Relaxed structures from a DFT study of interstitial H in a stack of orthorhombic Hf0.5Zr0.5O2 between TiN(111) electrodes with 5.6 more O per nm²

They can include metastable forms and reference structures, such as a clean host or a free molecule. Learned potentials proposed many of the starting structures, and made any amorphous part.

A periodic cell (HHf36N60O162Ti80Zr36), relaxed in r2SCAN:
375
Lattice="15.1531 0 0 0 10.5307 0 -0.4786 1.3889 25.1728" pbc="T T T"
Ti 1.734 2.501 0.031
Ti 7.713 2.508 0.011
Ti 4.683 2.557 0.013
Ti 9.283 5.112 0.027
Ti 12.323 5.24 0.029
Ti 1.717 7.778 0.044
Ti 4.675 7.845 0.009
Ti 10.751 7.806 0.019
Ti 3.187 10.365 0.05
Ti 9.217 10.358 0.041
Ti 3.209 5.123 0.07
N 7.721 6.025 0.854
N 12.271 3.453 1.011
N 1.681 0.77 1.131
N 4.7 0.787 1.124
N 7.717 0.786 1.127
N 10.734 0.776 1.109
N 13.79 0.834 1.06
N 0.198 3.438 1.08
N 6.215 3.438 1.11
N 1.662 6.03 1.123
N 10.778 6.027 1.096
N 4.713 6.073 1.137
N 13.801 6.087 1.131
N 0.149 8.702 1.076
N 6.222 8.692 1.105
N 12.289 8.721 1.084
N 3.2 3.396 1.168
N 9.2 3.389 1.16
N 9.235 8.638 1.155
N 3.192 8.661 1.173
Ti 0.136 1.663 2.277
Ti 3.179 1.657 2.307
Ti 6.216 1.682 2.308
Ti 9.24 1.656 2.306
Ti 12.291 1.689 2.259
Ti 1.675 4.295 2.304
Ti 4.703 4.284 2.33
Ti 7.703 4.336 2.329
Ti 10.752 4.276 2.281
Ti 13.812 4.314 2.257
Ti 0.136 6.942 2.294
Ti 3.212 6.939 2.324
Ti 6.257 6.906 2.321
Ti 9.217 6.915 2.32
Ti 12.286 6.945 2.304
Ti 4.703 9.55 2.319
Ti 1.682 9.565 2.303
Ti 7.719 9.57 2.316
Ti 10.747 9.564 2.285
Ti 13.795 9.602 2.271
H 7.72 6.046 2.774
N 1.661 2.548 3.541
N 10.766 2.541 3.534
N 13.792 2.561 3.512
N 0.15 5.186 3.534
N 12.287 5.186 3.526
N 1.66 7.814 3.54
N 10.755 7.807 3.539
N 13.791 7.829 3.527
N 0.149 10.454 3.531
N 12.279 10.462 3.517
N 4.698 2.527 3.569
N 7.726 2.54 3.568
N 6.136 5.11 3.622
N 9.312 5.119 3.596
N 3.179 5.176 3.563
N 4.721 7.799 3.568
N 7.73 7.883 3.613
N 3.189 10.44 3.562
N 6.209 10.433 3.569
N 9.236 10.435 3.563
Ti 1.653 0.811 4.785
Ti 4.707 0.785 4.809
Ti 7.708 0.764 4.83
Ti 10.756 0.795 4.788
Ti 13.796 0.802 4.774
Ti 0.139 3.427 4.777
Ti 3.182 3.42 4.81
Ti 6.219 3.377 4.842
Ti 9.254 3.419 4.8
Ti 12.286 3.442 4.763
Ti 4.699 6.047 4.809
Ti 7.709 6.027 4.839
Ti 10.759 6.049 4.796
Ti 1.655 6.072 4.789
Ti 13.799 6.061 4.792
Ti 0.138 8.693 4.779
Ti 3.177 8.688 4.81
Ti 6.226 8.656 4.841
Ti 9.246 8.693 4.801
Ti 12.289 8.709 4.767
N 12.283 1.699 5.949
N 10.76 9.597 5.939
N 6.201 1.625 6.032
N 0.154 1.679 5.976
N 3.176 1.69 5.952
N 9.257 1.652 5.982
N 7.732 4.241 6.049
N 1.655 4.319 5.96
N 4.681 4.272 6.014
N 10.762 4.327 5.957
N 13.782 4.315 5.975
N 0.158 6.948 5.98
N 6.2 6.89 6.029
N 9.261 6.92 5.982
N 3.179 6.959 5.956
N 12.282 6.964 5.955
N 4.686 9.542 6
N 1.657 9.588 5.965
N 13.784 9.585 5.972
N 7.733 9.515 6.058
Ti 10.788 2.594 7.042
Ti 12.233 5.208 7.044
Ti 10.794 7.875 7.045
Ti 12.226 10.475 7.034
Ti 7.74 2.436 7.12
Ti 4.661 2.519 7.108
Ti 1.699 2.57 7.053
Ti 13.79 2.57 7.059
Ti 6.196 5.122 7.107
Ti 0.158 5.195 7.067
Ti 3.148 5.235 7.058
Ti 9.261 5.188 7.094
Ti 7.742 7.7 7.118
Ti 1.703 7.832 7.056
Ti 4.668 7.798 7.104
Ti 13.789 7.834 7.062
Ti 6.189 10.393 7.112
Ti 0.156 10.462 7.061
Ti 3.164 10.5 7.056
Ti 9.273 10.453 7.094
O 1.637 0.847 8.346
O 10.764 0.86 8.277
O 3.169 3.494 8.289
O 12.305 3.487 8.334
O 10.756 6.148 8.285
O 3.173 8.761 8.29
O 12.313 8.772 8.309
O 1.639 6.113 8.351
O 4.563 0.637 8.54
O 7.564 0.632 8.533
O 13.976 0.812 8.53
O 6.363 3.242 8.531
O 9.37 3.264 8.53
O -0.026 3.438 8.53
O 4.559 5.904 8.53
O 7.557 5.887 8.518
O 13.98 6.077 8.54
O 6.371 8.52 8.54
O 9.368 8.524 8.522
O -0.034 8.708 8.543
Hf 0.47 1.779 9.787
Hf 13.462 4.418 9.784
Hf 0.463 7.042 9.796
Hf 13.464 9.677 9.777
Hf 5.872 1.562 9.896
Hf 8.036 4.188 9.872
Hf 5.856 6.822 9.893
Hf 8.018 9.458 9.856
Hf 10.615 1.951 10.003
Hf 3.294 4.586 10.022
Hf 10.58 7.197 10.027
Hf 3.303 9.851 10.023
O 12.079 5.79 10.615
O 12.09 11.082 10.628
O 1.838 3.184 10.652
O 9.247 5.742 10.721
O 1.838 8.449 10.654
O 4.599 3.136 10.779
O 4.609 8.412 10.788
O 12.014 8.526 10.822
O 9.308 11.065 10.752
O 1.91 0.638 10.877
O 7.215 2.594 10.947
O 12.02 3.257 10.86
O 6.647 5.192 10.895
O 1.898 5.9 10.88
O 7.219 7.832 10.94
O 6.703 10.488 10.948
O 14.511 3.186 11.139
O 14.574 11.076 11.139
O 14.562 5.822 11.164
O 14.502 8.444 11.152
O 9.433 8.634 11.196
O 4.443 0.671 11.262
O 9.481 3.297 11.258
O 4.426 5.944 11.259
Zr 13.046 1.912 12.147
Zr 3.07 2.117 12.093
Zr 10.857 4.694 12.089
Zr 3.072 7.385 12.098
Zr 10.852 10.013 12.057
Zr 0.892 4.557 12.182
Zr 13.036 7.203 12.161
Zr 0.9 9.824 12.175
O 10.662 6.811 12.268
Zr 8.44 1.685 12.412
Zr 5.465 4.334 12.419
Zr 8.456 7.014 12.416
Zr 5.451 9.62 12.445
O 1.647 3.064 13.443
O 11.821 3.198 13.405
O 12.398 5.637 13.378
O 7.073 5.767 13.409
O 2.12 5.852 13.443
O 1.642 8.336 13.449
O 6.891 8.394 13.434
O 11.899 8.538 13.418
O 12.291 10.982 13.419
O 6.866 3.123 13.458
O 7.019 11.024 13.456
O 2.105 11.11 13.451
O 4.311 2.665 13.696
O 4.326 7.938 13.696
O 9.601 10.536 13.663
O 9.654 5.204 13.763
O 14.192 2.439 13.885
O -0.197 5.059 13.939
O 14.194 7.697 13.885
O -0.243 10.353 13.89
O 9.21 2.571 14.076
O 4.705 5.242 14.089
O 9.201 7.865 14.123
O 4.677 10.513 14.114
Hf 10.904 1.598 14.613
Hf 10.929 6.869 14.566
Hf 0.712 1.563 14.711
Hf 5.814 1.637 14.739
Hf 3.02 4.241 14.66
Hf 8.096 4.246 14.718
Hf 13.249 4.182 14.671
Hf 0.715 6.828 14.709
Hf 5.841 6.891 14.718
Hf 3.006 9.502 14.676
Hf 8.089 9.536 14.725
Hf 13.244 9.489 14.69
O 11.848 2.959 15.904
O 12.188 5.603 15.852
O 11.838 8.229 15.9
O 12.184 10.859 15.925
O 1.739 2.952 15.963
O 6.778 3.001 16.003
O 2.091 5.587 15.976
O 7.126 5.631 15.958
O 1.743 8.213 15.972
O 6.785 8.272 15.986
O 2.073 10.85 15.986
O 7.12 10.905 15.982
O 9.825 6.35 16.332
O 9.809 1.07 16.363
O 4.112 3.705 16.398
O 4.107 8.974 16.41
O 14.239 8.953 16.441
O -0.31 1.035 16.454
O 4.769 1.126 16.512
O 9.137 3.736 16.465
O 14.218 3.683 16.459
O -0.294 6.309 16.455
O 4.779 6.395 16.483
O 9.132 9.031 16.48
Zr 13.186 1.929 17.221
Zr 8.186 1.951 17.243
Zr 10.824 4.596 17.156
Zr 8.213 7.211 17.233
Zr 13.198 7.213 17.187
Zr 10.808 9.851 17.22
Zr 3.101 1.96 17.286
Zr 0.717 4.569 17.265
Zr 5.741 4.595 17.262
Zr 3.115 7.216 17.276
Zr 0.713 9.838 17.299
Zr 5.74 9.854 17.261
O 12.18 5.86 18.416
O 11.815 3.224 18.462
O 7.121 5.909 18.507
O 11.84 8.49 18.467
O 12.171 11.131 18.529
O 7.125 11.162 18.526
O 1.746 3.267 18.577
O 6.798 3.278 18.574
O 2.066 5.892 18.567
O 1.761 8.531 18.585
O 6.782 8.535 18.575
O 2.057 11.17 18.582
O 14.24 2.535 18.938
O 9.768 5.204 18.86
O 9.2 7.833 18.948
O 14.239 7.842 18.931
O 9.186 2.549 18.973
O 4.137 2.595 19.015
O -0.331 5.195 18.976
O 4.698 5.209 18.977
O 4.148 7.856 19.007
O -0.325 10.45 19.028
O 4.707 10.476 18.989
O 9.776 10.457 18.951
Hf 13.144 4.271 19.702
Hf 10.876 6.906 19.719
Hf 0.685 1.671 19.823
Hf 5.801 1.673 19.767
Hf 10.829 1.66 19.773
Hf 3.077 4.301 19.842
Hf 8.199 4.308 19.78
Hf 0.678 6.925 19.779
Hf 5.808 6.932 19.769
Hf 8.158 9.545 19.792
Hf 13.151 9.524 19.767
Hf 3.115 9.553 19.839
O 12.146 5.596 20.929
O 11.824 2.971 21.038
O 7.082 5.577 21.043
O 11.801 8.246 21.027
O 7.091 10.857 21.068
O 12.176 10.918 21.139
O 1.678 2.977 21.171
O 6.745 2.983 21.178
O 2.049 5.622 21.166
O 1.668 8.249 21.184
O 6.784 8.215 21.193
O 2.1 10.871 21.168
O 14.19 3.632 21.348
O 9.68 6.24 21.274
O 9.21 3.615 21.427
O -0.37 6.337 21.412
O 4.706 6.278 21.396
O 9.2 8.879 21.441
O 14.147 8.958 21.428
O 9.711 11.514 21.396
O 4.725 11.559 21.412
O 4.098 3.637 21.538
O 4.115 8.876 21.542
O -0.328 11.541 21.519
Zr 8.178 1.925 22.237
Zr 10.793 9.8 22.229
Zr 3.129 1.923 22.265
Zr 13.256 2.052 22.343
Zr 10.822 4.671 22.288
Zr 3.121 7.104 22.31
Zr 8.2 7.087 22.284
Zr 0.587 9.794 22.268
Zr 0.443 4.69 22.367
Zr 5.688 4.673 22.367
Zr 5.672 9.924 22.378
Zr 13.242 7.244 22.523
O 11.677 6.251 23.32
O 14.039 5.468 23.618
O 11.83 3.182 23.733
O 6.965 5.817 23.688
O 11.857 8.776 23.712
O -0.294 3.008 23.823
O 9.51 5.294 23.771
O 4.193 5.698 23.845
O -0.256 8.388 23.817
O 7.176 11.007 23.767
O 5.726 3.185 23.894
O 1.432 5.692 23.915
O 8.793 8.194 23.935
O 5.711 8.497 23.9
O 1.225 10.899 23.926
O 4.218 10.957 23.858
O 13.324 11.15 23.888
O 8.665 2.84 23.987
O 2.727 2.963 23.981
O 2.716 8.265 23.971
O 10.235 10.894 23.964
Ti 13.39 3.983 25.09
Ti -0.349 6.61 25.107
Ti 5.663 6.56 25.149
Ti 13.309 9.201 25.108
Ti -0.292 11.874 25.147
Ti 10.198 3.895 25.163
Ti 7.272 9.208 25.16
Ti 5.723 11.868 25.152
Ti 11.776 11.878 25.15

A periodic cell (HHf36N60O162Ti80Zr36), relaxed in r2SCAN:
375
Lattice="15.1531 0 0 0 10.5307 0 -0.4786 1.3889 25.1728" pbc="T T T"
Ti 1.731 2.504 0.023
Ti 7.706 2.526 0.008
Ti 4.679 2.572 0.012
Ti 9.195 5.093 0.026
Ti 12.309 5.245 0.01
Ti 1.703 7.782 0.038
Ti 7.742 7.803 -0.002
Ti 10.738 7.828 0.016
Ti 4.657 7.853 0.003
Ti 9.204 10.346 0.031
Ti 3.181 10.372 0.043
Ti 3.207 5.126 0.064
N 13.787 0.843 1.05
N 12.258 3.458 0.996
N 1.673 0.776 1.126
N 4.693 0.793 1.116
N 7.705 0.778 1.115
N 10.726 0.777 1.092
N 0.193 3.441 1.071
N 6.197 3.433 1.113
N 1.655 6.034 1.112
N 7.708 6.05 1.114
N 10.761 6.023 1.057
N 4.693 6.078 1.126
N 13.79 6.092 1.116
N 0.142 8.708 1.069
N 6.206 8.697 1.101
N 12.282 8.725 1.074
N 3.197 3.404 1.165
N 9.202 3.376 1.159
N 9.228 8.644 1.152
N 3.182 8.668 1.166
Ti 12.287 1.692 2.241
Ti 13.8 4.319 2.241
Ti 0.129 1.67 2.277
Ti 3.172 1.665 2.3
Ti 6.205 1.67 2.309
Ti 9.234 1.651 2.301
Ti 1.668 4.299 2.29
Ti 4.701 4.296 2.33
Ti 7.699 4.285 2.292
Ti 10.737 4.287 2.274
Ti 0.128 6.945 2.292
Ti 3.199 6.946 2.318
Ti 6.194 6.942 2.299
Ti 9.245 6.934 2.297
Ti 12.284 6.956 2.288
Ti 1.672 9.569 2.291
Ti 4.694 9.556 2.315
Ti 7.717 9.552 2.31
Ti 10.741 9.564 2.279
Ti 13.786 9.605 2.258
N 7.721 2.454 3.533
N 1.658 2.554 3.533
N 10.743 2.553 3.532
N 13.784 2.567 3.503
N 0.142 5.191 3.524
N 6.141 5.21 3.519
N 9.298 5.2 3.5
N 12.278 5.191 3.508
N 1.65 7.819 3.533
N 10.765 7.816 3.533
N 13.788 7.833 3.517
N 0.142 10.46 3.525
N 12.271 10.468 3.504
N 4.711 2.543 3.573
N 3.174 5.183 3.554
N 4.696 7.813 3.568
N 7.722 7.781 3.569
N 3.183 10.449 3.553
N 6.204 10.421 3.561
N 9.23 10.422 3.551
H 7.713 4.297 4.459
Ti 1.653 0.812 4.78
Ti 4.71 0.784 4.817
Ti 7.706 0.751 4.818
Ti 10.743 0.798 4.78
Ti 13.781 0.805 4.765
Ti 0.138 3.437 4.766
Ti 3.182 3.427 4.8
Ti 6.25 3.41 4.833
Ti 9.203 3.44 4.794
Ti 12.277 3.445 4.752
Ti 7.711 6.004 4.793
Ti 1.653 6.075 4.784
Ti 4.695 6.054 4.809
Ti 10.755 6.058 4.782
Ti 13.79 6.062 4.778
Ti 6.218 8.644 4.831
Ti 0.136 8.705 4.773
Ti 3.167 8.695 4.794
Ti 9.242 8.675 4.797
Ti 12.291 8.711 4.751
N 12.272 1.703 5.936
N 1.649 4.323 5.949
N 10.744 4.327 5.944
N 12.278 6.97 5.947
N 10.762 9.6 5.929
N 6.201 1.625 6.029
N 0.15 1.686 5.971
N 3.18 1.696 5.95
N 9.252 1.655 5.977
N 4.689 4.279 6.003
N 13.779 4.317 5.96
N 0.15 6.949 5.971
N 6.204 6.889 6.021
N 9.251 6.92 5.97
N 3.176 6.967 5.958
N 4.676 9.547 5.989
N 7.731 9.503 6.038
N 1.655 9.594 5.953
N 13.778 9.591 5.96
N 7.744 4.197 6.386
Ti 1.705 2.579 7.045
Ti 10.786 2.591 7.037
Ti 13.78 2.575 7.049
Ti 12.233 5.208 7.03
Ti 1.694 7.844 7.049
Ti 10.784 7.879 7.036
Ti 12.226 10.481 7.022
Ti 4.666 2.537 7.104
Ti 0.151 5.195 7.059
Ti 3.14 5.229 7.05
Ti 6.174 5.158 7.116
Ti 9.298 5.227 7.091
Ti 7.732 7.709 7.114
Ti 4.666 7.823 7.095
Ti 13.787 7.845 7.052
Ti 6.199 10.361 7.115
Ti 9.262 10.435 7.097
Ti 0.152 10.46 7.055
Ti 3.152 10.5 7.05
Ti 7.728 2.353 7.152
O 1.63 0.858 8.332
O 10.767 0.853 8.271
O 3.166 3.495 8.29
O 12.311 3.495 8.321
O 1.628 6.122 8.336
O 10.764 6.152 8.286
O 3.165 8.764 8.285
O 12.317 8.781 8.298
O 4.564 0.624 8.546
O 7.576 0.616 8.535
O 13.972 0.81 8.524
O -0.027 3.435 8.521
O 4.551 5.897 8.538
O 13.977 6.074 8.532
O 6.368 8.526 8.538
O 9.365 8.523 8.515
O -0.033 8.706 8.537
O 6.339 3.19 8.573
O 9.391 3.221 8.582
O 7.496 5.913 8.578
Hf 0.468 1.777 9.782
Hf 13.458 4.415 9.778
Hf 0.464 7.039 9.79
Hf 13.46 9.676 9.774
Hf 5.856 1.554 9.916
Hf 8.023 4.165 9.877
Hf 5.874 6.798 9.895
Hf 8.015 9.452 9.857
Hf 10.6 1.947 9.999
Hf 3.301 4.579 10.026
Hf 10.578 7.19 10.032
Hf 3.309 9.84 10.023
O 12.081 5.785 10.615
O 12.087 11.072 10.629
O 1.838 3.175 10.653
O 9.25 5.729 10.713
O 1.839 8.44 10.652
O 4.594 3.126 10.796
O 12.011 3.249 10.848
O 4.607 8.404 10.787
O 12.015 8.518 10.817
O 9.306 11.057 10.76
O 1.91 0.629 10.868
O 6.665 5.182 10.936
O 1.902 5.892 10.87
O 7.212 2.577 10.963
O 7.207 7.834 10.957
O 6.699 10.476 10.952
O 14.505 3.184 11.133
O 14.502 8.442 11.147
O 14.574 11.073 11.134
O 14.566 5.819 11.158
O 9.431 8.624 11.192
O 4.436 0.659 11.278
O 9.472 3.289 11.28
O 4.434 5.928 11.263
Zr 13.04 1.904 12.139
Zr 3.065 2.108 12.099
Zr 10.854 4.685 12.086
Zr 3.077 7.376 12.095
Zr 10.853 10.004 12.058
Zr 0.895 4.549 12.177
Zr 13.041 7.194 12.155
Zr 0.901 9.815 12.168
O 10.656 6.801 12.266
Zr 8.445 1.676 12.424
Zr 5.466 4.322 12.435
Zr 8.45 7 12.417
Zr 5.457 9.603 12.447
O 1.644 3.056 13.444
O 11.824 3.19 13.399
O 12.4 5.63 13.372
O 2.123 5.843 13.438
O 7.079 5.759 13.434
O 1.645 8.327 13.445
O 6.89 8.383 13.45
O 11.902 8.527 13.413
O 12.297 10.971 13.414
O 2.107 11.102 13.447
O 6.869 3.113 13.471
O 7.025 11.011 13.462
O 4.311 2.653 13.704
O 4.328 7.924 13.699
O 9.607 10.525 13.67
O 9.66 5.191 13.767
O 14.193 2.43 13.881
O -0.193 5.054 13.934
O 14.199 7.689 13.88
O -0.238 10.345 13.887
O 9.213 2.56 14.091
O 4.708 5.234 14.101
O 9.203 7.855 14.12
O 4.683 10.502 14.115
Hf 10.911 1.589 14.611
Hf 10.932 6.86 14.561
Hf 0.713 1.555 14.708
Hf 5.82 1.625 14.745
Hf 3.022 4.231 14.66
Hf 8.101 4.238 14.729
Hf 13.253 4.174 14.664
Hf 0.721 6.821 14.704
Hf 5.845 6.883 14.731
Hf 3.012 9.493 14.672
Hf 8.095 9.524 14.731
Hf 13.248 9.48 14.684
O 12.195 5.597 15.847
O 11.855 2.953 15.899
O 11.845 8.222 15.894
O 12.193 10.853 15.92
O 1.747 2.943 15.961
O 6.784 2.99 16.013
O 2.097 5.58 15.973
O 7.132 5.62 15.977
O 1.751 8.205 15.969
O 6.796 8.26 16.001
O 2.081 10.842 15.984
O 7.127 10.894 15.99
O 9.832 6.343 16.332
O 9.819 1.062 16.368
O 4.118 3.698 16.404
O 14.248 8.947 16.435
O 4.118 8.965 16.408
O -0.301 1.027 16.453
O 4.777 1.115 16.518
O 9.145 3.728 16.473
O 14.227 3.676 16.452
O -0.285 6.301 16.452
O 4.787 6.385 16.496
O 9.142 9.019 16.485
Zr 8.196 1.943 17.249
Zr 13.195 1.923 17.213
Zr 10.833 4.59 17.153
Zr 8.225 7.201 17.245
Zr 13.206 7.207 17.178
Zr 10.818 9.844 17.216
Zr 3.11 1.952 17.285
Zr 0.726 4.561 17.261
Zr 5.747 4.584 17.274
Zr 3.123 7.212 17.275
Zr 0.722 9.83 17.295
Zr 5.749 9.844 17.269
O 12.194 5.851 18.409
O 11.826 3.216 18.456
O 7.135 5.903 18.529
O 11.853 8.48 18.46
O 12.185 11.123 18.521
O 7.14 11.154 18.535
O 1.757 3.259 18.574
O 6.811 3.272 18.583
O 2.081 5.883 18.564
O 1.775 8.524 18.582
O 6.797 8.531 18.588
O 2.07 11.162 18.582
O 14.253 2.529 18.929
O 9.78 5.199 18.86
O 14.253 7.838 18.922
O 9.197 2.545 18.979
O 4.15 2.588 19.018
O -0.317 5.19 18.971
O 4.713 5.204 18.993
O 9.214 7.828 18.959
O 4.162 7.85 19.009
O -0.309 10.446 19.025
O 9.792 10.448 18.955
O 4.721 10.47 18.997
Hf 13.158 4.265 19.693
Hf 10.895 6.899 19.715
Hf 0.699 1.668 19.819
Hf 5.815 1.668 19.774
Hf 10.844 1.656 19.766
Hf 3.087 4.294 19.841
Hf 8.212 4.305 19.79
Hf 0.693 6.921 19.77
Hf 5.818 6.93 19.781
Hf 3.127 9.546 19.841
Hf 8.175 9.539 19.802
Hf 13.165 9.518 19.757
O 12.167 5.593 20.922
O 11.841 2.97 21.031
O 11.817 8.245 21.02
O 7.1 5.572 21.075
O 7.108 10.849 21.077
O 12.197 10.92 21.127
O 1.7 2.975 21.166
O 6.764 2.977 21.184
O 2.067 5.62 21.161
O 1.682 8.247 21.177
O 6.801 8.21 21.206
O 2.119 10.869 21.169
O 14.211 3.628 21.335
O 9.701 6.234 21.268
O 9.229 3.611 21.432
O -0.352 6.337 21.405
O 4.723 6.282 21.411
O 14.163 8.959 21.418
O 9.728 11.509 21.388
O 4.748 11.555 21.422
O 4.12 3.639 21.54
O 4.131 8.873 21.545
O 9.217 8.872 21.466
O -0.312 11.541 21.517
Zr 8.196 1.921 22.237
Zr 10.819 9.806 22.22
Zr 3.149 1.919 22.266
Zr 13.271 2.054 22.335
Zr 10.842 4.67 22.285
Zr 3.128 7.105 22.311
Zr 8.226 7.079 22.285
Zr 0.601 9.794 22.263
Zr 0.459 4.688 22.359
Zr 5.689 4.675 22.386
Zr 5.691 9.915 22.389
Zr 13.264 7.245 22.514
O 11.699 6.253 23.304
O 14.056 5.464 23.605
O 11.835 3.182 23.725
O 7.009 5.821 23.748
O 11.847 8.77 23.715
O -0.296 3.005 23.815
O 9.54 5.31 23.77
O -0.259 8.389 23.807
O 7.173 11.004 23.771
O 5.717 3.188 23.899
O 1.447 5.697 23.902
O 4.213 5.703 23.853
O 5.712 8.471 23.921
O 1.219 10.903 23.924
O 10.221 10.893 23.946
O 4.212 10.955 23.852
O 13.318 11.149 23.877
O 8.652 2.848 23.988
O 2.727 2.968 23.975
O 8.717 8.187 23.97
O 2.709 8.271 23.964
Ti 13.389 3.993 25.076
Ti -0.359 6.617 25.098
Ti 13.308 9.209 25.1
Ti -0.3 11.88 25.141
Ti 11.773 11.875 25.143
Ti 10.178 3.909 25.157
Ti 5.684 6.586 25.163
Ti 5.71 11.843 25.153
